Relaxed structures: In0.75Al0.25As0.875Sb0.125/AlAs0.125Sb0.875 on InP(001)

Each layer is strained to the substrate's lattice, and an alloy is one quasirandom cell.

Bulk In0.75Al0.25As0.875Sb0.125, strained in its (001) plane (4 Al, 14 As, 12 In and 2 Sb atoms), relaxed in r2SCAN+rVV10:
32
Lattice="8.3226 0 0 0 8.3226 0 0 0 12.3825" pbc="T T T"
In 0.102 4.176 0.627
In 4.068 4.186 0.66
In 0.01 8.315 0.729
Al 4.139 8.307 0.748
As 2.176 0.02 2.225
As 6.137 0.022 2.204
As 2.076 4.133 2.314
Sb 6.254 4.148 2.3
In 2.063 6.26 3.797
In 2.129 2.053 3.898
In 6.271 6.36 3.886
In 6.177 1.975 3.99
As 0.025 2.056 5.445
As 0.03 6.266 5.415
Sb 4.141 6.248 5.608
As 4.116 2.065 5.652
In 0.023 4.175 6.997
In 0.042 8.307 7.016
Al 4.132 0.076 7.097
Al 4.141 4.077 7.09
As 6.167 0.015 8.451
As 6.157 4.144 8.479
As 2.169 8.233 8.546
As 2.173 4.245 8.572
In 2.12 2.051 10.034
Al 2.132 6.271 10.023
In 6.19 6.257 10.036
In 6.2 2.064 10.059
As 0.108 6.272 11.435
As 0.011 2.058 11.53
As 4.048 6.366 11.581
As 4.147 1.964 11.675

A superlattice of the two layers (29 Al, 24 As, 19 In and 24 Sb atoms), relaxed in r2SCAN:
96
Lattice="8.3226 0 0 0 8.3226 0 0 0 37.4864" pbc="T T T"
In 4.053 4.06 0.544
Al 4.151 0.108 0.715
In 0.134 4.116 0.66
In 8.302 0.052 0.827
As 2.201 0.065 2.22
As 6.095 0.093 2.239
Sb 6.219 4.107 2.244
As 2.131 4.109 2.297
In 2.1 6.266 3.751
In 6.235 6.344 3.821
In 2.136 2.064 3.921
In 6.165 2.016 4.037
As 0.025 6.268 5.337
As 0.029 2.066 5.457
Sb 4.145 6.249 5.598
As 4.106 2.075 5.681
In 0.026 4.204 6.972
In 0.044 8.287 6.988
Al 4.134 0.073 7.094
Al 4.139 4.089 7.094
As 6.17 0.01 8.434
As 6.16 4.152 8.461
As 2.169 8.229 8.536
As 2.171 4.256 8.559
In 2.126 2.059 10.019
In 6.193 2.066 10.036
Al 2.137 6.268 10.014
In 6.183 6.257 10.02
As 0.106 6.266 11.398
As 0.006 2.067 11.497
As 4.05 6.356 11.577
As 4.151 1.976 11.678
In 0.082 4.183 12.977
In 4.088 4.194 13.075
In 0.012 8.311 13.053
Al 4.139 8.3 13.117
As 6.165 8.316 14.542
As 2.151 0.002 14.567
As 2.044 4.144 14.673
Sb 6.287 4.176 14.721
In 2.08 2.042 16.216
In 2.007 6.263 16.169
In 6.234 1.932 16.32
In 6.34 6.403 16.312
As 0.038 2.016 17.87
As 4.118 2.016 17.873
As 0.063 6.304 17.943
Sb 4.123 6.28 17.917
Al 0.011 4.131 19.176
Al 0.124 0.034 19.345
Al 4.161 4.03 19.256
Al 4.035 0.106 19.41
Sb 6.248 0.047 20.836
Sb 2.071 4.121 20.824
Sb 6.26 4.104 20.813
As 2.072 0.062 20.884
Al 6.24 6.234 22.342
Al 2.086 6.341 22.263
Al 2.147 2.004 22.415
Al 6.159 2.077 22.495
As 4.135 2.067 23.915
Sb 4.141 6.247 23.904
Sb 0.023 6.252 23.901
Sb 0.013 2.069 23.966
Al 4.158 0.096 25.413
Al 4.146 4.057 25.397
Al 0.012 4.176 25.513
Al 8.321 8.306 25.532
Sb 2.108 0.007 27.07
Sb 6.209 0.009 27.068
Sb 2.111 4.149 27.065
Sb 6.211 4.151 27.063
Al 2.08 2.083 28.668
Al 6.245 2.071 28.684
Al 2.095 6.235 28.655
Al 6.226 6.25 28.67
Sb 0.013 2.072 30.276
Sb 4.151 2.062 30.266
Sb 0.011 6.248 30.279
Sb 4.15 6.257 30.268
Al 4.157 4.162 31.824
Al 0.099 0.014 31.91
Al 0.001 4.146 31.882
Al 4.075 8.318 31.887
As 2.105 0.02 33.358
Sb 6.231 0.009 33.399
Sb 2.113 4.146 33.457
Sb 6.204 4.13 33.457
Al 2.2 1.93 34.929
Al 2.098 6.393 34.858
Al 6.228 6.255 34.993
Al 6.096 2.04 35.064
Sb 0.027 2.02 36.396
As 4.106 1.919 36.51
Sb 0.044 6.3 36.484
Sb 4.12 6.381 36.537
